Relaxed surfaces of UZr3C4 (P2/c)

Miller indices refer to the conventional cell with roughly a = 5.9 Å, b = 6.8 Å, c = 5.8 Å, beta = 109.4°. A slab's termination, or an adsorbate's site, needn't be the most stable one. Unless it was free, the lattice is the bulk crystal's, which may come from another functional.

A (10-1) slab (16 C, 4 U and 12 Zr atoms), relaxed in RPBE:
32
Lattice="6.7933 0 0 0 6.802 0 0 0 22.6741" pbc="T T F"
U 0.838 0.87 7.634
C 2.495 2.501 7.739
C 5.994 6.017 7.744
C 5.964 2.535 7.779
Zr 4.273 0.894 7.88
Zr 0.816 4.234 7.905
Zr 4.276 4.233 7.881
C 2.505 6.007 7.85
C 0.862 0.837 10.062
C 4.243 0.858 10.124
C 0.854 4.269 10.142
C 4.232 4.273 10.106
U 2.542 5.96 10.143
Zr 2.519 2.575 10.16
Zr 5.954 2.571 10.17
Zr 5.961 5.939 10.163
U 4.231 0.842 12.531
Zr 0.812 0.863 12.511
C 5.919 2.533 12.532
Zr 0.819 4.231 12.505
Zr 4.255 4.227 12.514
C 2.541 2.529 12.568
C 2.53 5.944 12.551
C 5.911 5.965 12.612
C 4.268 0.795 14.824
Zr 2.497 2.569 14.793
Zr 5.957 2.568 14.769
Zr 2.5 5.908 14.794
C 0.779 0.785 14.93
C 0.809 4.267 14.895
C 4.278 4.301 14.935
U 5.935 5.931 15.04

A (10-1) slab with N added as an adsorbate (16 C, 1 N, 4 U and 12 Zr atoms), relaxed in RPBE with the first 16 atoms held:
33
Lattice="6.7933 0 0 0 6.802 0 0 0 22.6741" pbc="T T F"
U 0.838 0.87 6.384
C 2.495 2.501 6.489
C 5.964 2.535 6.529
C 5.994 6.017 6.494
Zr 4.273 0.894 6.63
Zr 4.276 4.233 6.631
C 2.505 6.007 6.6
Zr 0.816 4.234 6.655
C 0.862 0.837 8.812
C 4.243 0.858 8.874
Zr 2.519 2.575 8.91
Zr 5.954 2.571 8.92
C 0.854 4.269 8.892
C 4.232 4.273 8.856
Zr 5.961 5.939 8.913
U 2.542 5.96 8.893
U 4.239 0.842 11.3
Zr 0.808 0.864 11.262
C 2.539 2.534 11.317
C 5.919 2.534 11.29
Zr 0.813 4.227 11.262
Zr 4.264 4.226 11.268
C 2.523 5.931 11.29
C 5.916 5.96 11.354
C 4.209 0.889 13.546
Zr 2.48 2.597 13.538
Zr 2.498 5.88 13.546
C 0.829 0.784 13.642
Zr 5.964 2.547 13.583
C 0.828 4.257 13.64
C 4.284 4.311 13.67
U 5.94 5.959 13.822
N 4.691 0.794 14.798

A (121) slab (32 C, 8 U and 24 Zr atoms), relaxed in RPBE:
64
Lattice="9.5965 0 0 -0.0142 9.6133 0 0 0 22.6896" pbc="T T F"
U 1.188 4.795 7.628
C 3.538 4.872 7.744
U 3.612 7.263 7.652
C 1.209 2.463 7.759
C 8.474 4.833 7.825
C 1.252 7.178 7.752
C 5.932 7.232 7.77
C 3.565 9.549 7.772
C 8.402 9.608 7.787
Zr 1.158 0.036 7.912
Zr 6.042 0.003 7.93
Zr 8.395 2.318 7.888
Zr 3.591 2.35 7.861
C 5.981 2.42 7.891
Zr 5.987 4.825 7.869
Zr 8.349 7.311 7.899
C 1.167 4.822 10.05
C 3.596 2.414 10.093
C 8.384 2.413 10.141
C 6.001 4.822 10.109
U 8.406 4.832 10.142
Zr 3.571 4.875 10.141
C 3.605 7.218 10.067
C 8.38 7.202 10.134
C 1.198 0.006 10.165
C 6.015 0.019 10.169
Zr 1.201 2.41 10.153
U 5.98 2.4 10.172
Zr 1.221 7.227 10.161
Zr 5.97 7.245 10.199
Zr 3.592 9.558 10.158
Zr 8.386 9.598 10.208
C 1.227 2.412 12.548
U 3.631 2.425 12.518
Zr 8.41 2.416 12.537
Zr 1.21 4.84 12.481
C 3.596 4.806 12.52
C 8.413 4.819 12.524
Zr 6.005 4.881 12.532
Zr 3.627 7.193 12.49
Zr 8.375 7.212 12.529
U 1.19 9.607 12.547
Zr 6.025 9.563 12.549
C 3.61 0.003 12.58
C 8.444 0.004 12.64
C 6.014 2.411 12.597
C 1.216 7.236 12.555
C 5.992 7.22 12.623
Zr 3.623 0 14.821
C 3.63 2.405 14.799
Zr 1.215 2.507 14.802
Zr 6.02 2.475 14.828
Zr 3.568 4.822 14.76
Zr 8.453 4.789 14.778
Zr 1.247 7.127 14.791
C 8.401 2.362 14.931
C 1.195 4.83 14.902
C 6.032 4.889 14.918
C 3.664 7.206 14.919
C 8.344 7.26 14.937
C 1.122 9.605 14.864
C 6.059 9.567 14.945
U 5.985 7.176 15.037
U 8.423 0.03 15.062

A (121) slab with N added as an adsorbate (32 C, 1 N, 8 U and 24 Zr atoms), relaxed in RPBE with the first 32 atoms held:
65
Lattice="9.5965 0 0 -0.0142 9.6133 0 0 0 22.6896" pbc="T T F"
U 1.188 4.795 6.378
U 3.612 7.263 6.402
C 1.209 2.463 6.509
C 3.538 4.872 6.494
C 1.252 7.178 6.502
C 5.932 7.232 6.52
C 3.565 9.549 6.522
C 8.402 9.608 6.537
Zr 8.395 2.318 6.638
Zr 3.591 2.35 6.611
C 5.981 2.42 6.641
Zr 5.987 4.825 6.619
C 8.474 4.833 6.575
Zr 8.349 7.311 6.649
Zr 1.158 0.036 6.662
Zr 6.042 0.003 6.68
C 3.596 2.414 8.843
C 1.167 4.822 8.8
C 3.605 7.218 8.817
C 1.198 0.006 8.915
C 6.015 0.019 8.919
Zr 1.201 2.41 8.903
U 5.98 2.4 8.922
C 8.384 2.413 8.891
C 6.001 4.822 8.859
U 8.406 4.832 8.892
Zr 3.571 4.875 8.891
Zr 1.221 7.227 8.911
Zr 5.97 7.245 8.949
C 8.38 7.202 8.884
Zr 3.592 9.558 8.908
Zr 8.386 9.598 8.958
Zr 1.212 4.844 11.237
Zr 3.625 7.198 11.236
C 3.61 0.004 11.325
C 1.23 2.407 11.297
U 3.634 2.427 11.27
C 6.018 2.387 11.332
Zr 8.414 2.406 11.29
C 3.58 4.802 11.265
C 8.435 4.812 11.28
Zr 6.021 4.864 11.293
C 1.219 7.236 11.305
Zr 8.377 7.218 11.278
U 1.191 9.605 11.294
Zr 6.025 9.57 11.299
C 8.445 0.003 11.391
C 5.993 7.227 11.387
C 6.028 4.796 13.441
C 3.61 2.387 13.544
Zr 1.218 2.484 13.548
Zr 1.249 7.141 13.535
Zr 3.622 0.002 13.566
Zr 6.006 2.431 13.624
C 1.199 4.823 13.642
Zr 3.545 4.813 13.553
Zr 8.509 4.776 13.556
C 1.121 9.597 13.615
C 8.414 2.352 13.685
C 3.669 7.215 13.664
C 8.331 7.252 13.697
C 6.055 9.605 13.695
U 8.421 0.027 13.814
U 5.97 7.179 13.788
N 5.855 4.752 14.744

A (121) slab with N added as an adsorbate (32 C, 1 N, 8 U and 24 Zr atoms), relaxed in RPBE with the first 32 atoms held:
65
Lattice="9.5965 0 0 -0.0142 9.6133 0 0 0 22.6896" pbc="T T F"
U 1.188 4.795 6.378
U 3.612 7.263 6.402
C 1.209 2.463 6.509
C 3.538 4.872 6.494
C 1.252 7.178 6.502
C 5.932 7.232 6.52
C 3.565 9.549 6.522
C 8.402 9.608 6.537
Zr 8.395 2.318 6.638
Zr 3.591 2.35 6.611
C 5.981 2.42 6.641
Zr 5.987 4.825 6.619
C 8.474 4.833 6.575
Zr 8.349 7.311 6.649
Zr 1.158 0.036 6.662
Zr 6.042 0.003 6.68
C 3.596 2.414 8.843
C 1.167 4.822 8.8
C 3.605 7.218 8.817
C 1.198 0.006 8.915
C 6.015 0.019 8.919
Zr 1.201 2.41 8.903
U 5.98 2.4 8.922
C 8.384 2.413 8.891
C 6.001 4.822 8.859
U 8.406 4.832 8.892
Zr 3.571 4.875 8.891
Zr 1.221 7.227 8.911
Zr 5.97 7.245 8.949
C 8.38 7.202 8.884
Zr 3.592 9.558 8.908
Zr 8.386 9.598 8.958
Zr 1.208 4.838 11.23
Zr 3.62 7.202 11.241
U 1.212 -0.001 11.301
C 3.606 0.007 11.322
C 1.233 2.413 11.3
U 3.627 2.421 11.3
C 6.037 2.411 11.346
Zr 8.42 2.412 11.292
C 3.592 4.814 11.275
C 8.415 4.815 11.274
Zr 6.003 4.883 11.276
C 1.211 7.235 11.302
Zr 8.376 7.212 11.272
Zr 6.02 9.561 11.3
C 5.985 7.224 11.376
C 8.43 9.611 11.387
Zr 8.446 4.79 13.527
Zr 3.55 4.863 13.504
Zr 1.227 7.12 13.536
Zr 3.59 0.001 13.637
C 3.608 2.378 13.578
Zr 1.218 2.49 13.624
Zr 6.078 2.466 13.57
C 1.18 4.829 13.642
C 1.062 9.551 13.594
C 8.392 2.374 13.679
C 6.033 4.884 13.669
C 3.656 7.191 13.673
C 8.337 7.241 13.678
C 6.079 9.545 13.689
U 8.412 0.007 13.808
U 5.98 7.167 13.786
N 3.198 1.961 14.78

A (121) slab with N added as an adsorbate (32 C, 1 N, 8 U and 24 Zr atoms), relaxed in RPBE with the first 32 atoms held:
65
Lattice="9.5965 0 0 -0.0142 9.6133 0 0 0 22.6896" pbc="T T F"
U 1.188 4.795 6.378
U 3.612 7.263 6.402
C 1.209 2.463 6.509
C 3.538 4.872 6.494
C 1.252 7.178 6.502
C 5.932 7.232 6.52
C 3.565 9.549 6.522
C 8.402 9.608 6.537
Zr 8.395 2.318 6.638
Zr 3.591 2.35 6.611
C 5.981 2.42 6.641
Zr 5.987 4.825 6.619
C 8.474 4.833 6.575
Zr 8.349 7.311 6.649
Zr 1.158 0.036 6.662
Zr 6.042 0.003 6.68
C 3.596 2.414 8.843
C 1.167 4.822 8.8
C 3.605 7.218 8.817
C 1.198 0.006 8.915
C 6.015 0.019 8.919
Zr 1.201 2.41 8.903
U 5.98 2.4 8.922
C 8.384 2.413 8.891
C 6.001 4.822 8.859
U 8.406 4.832 8.892
Zr 3.571 4.875 8.891
Zr 1.221 7.227 8.911
Zr 5.97 7.245 8.949
C 8.38 7.202 8.884
Zr 3.592 9.558 8.908
Zr 8.386 9.598 8.958
Zr 1.204 4.832 11.24
Zr 3.63 7.194 11.239
C 3.622 0.004 11.337
C 1.23 2.405 11.308
U 3.62 2.427 11.269
C 6.005 2.419 11.334
Zr 8.41 2.413 11.29
C 3.592 4.805 11.275
C 8.41 4.82 11.269
Zr 6.001 4.886 11.277
C 1.22 7.223 11.311
Zr 8.372 7.218 11.281
U 1.187 9.604 11.329
Zr 6.03 9.566 11.296
C 8.434 0.005 11.384
C 5.991 7.224 11.371
C 3.651 2.435 13.539
Zr 3.571 4.826 13.516
Zr 8.439 4.794 13.524
Zr 1.241 7.096 13.543
C 1.251 0.038 13.595
Zr 3.677 0.02 13.575
C 8.358 2.412 13.642
Zr 1.196 2.485 13.621
Zr 6.016 2.494 13.574
C 1.201 4.837 13.649
C 6.031 4.897 13.661
C 3.673 7.205 13.673
C 8.336 7.255 13.686
C 6.03 9.571 13.695
U 8.429 0.067 13.84
U 5.988 7.183 13.789
N 0.849 0.407 14.831
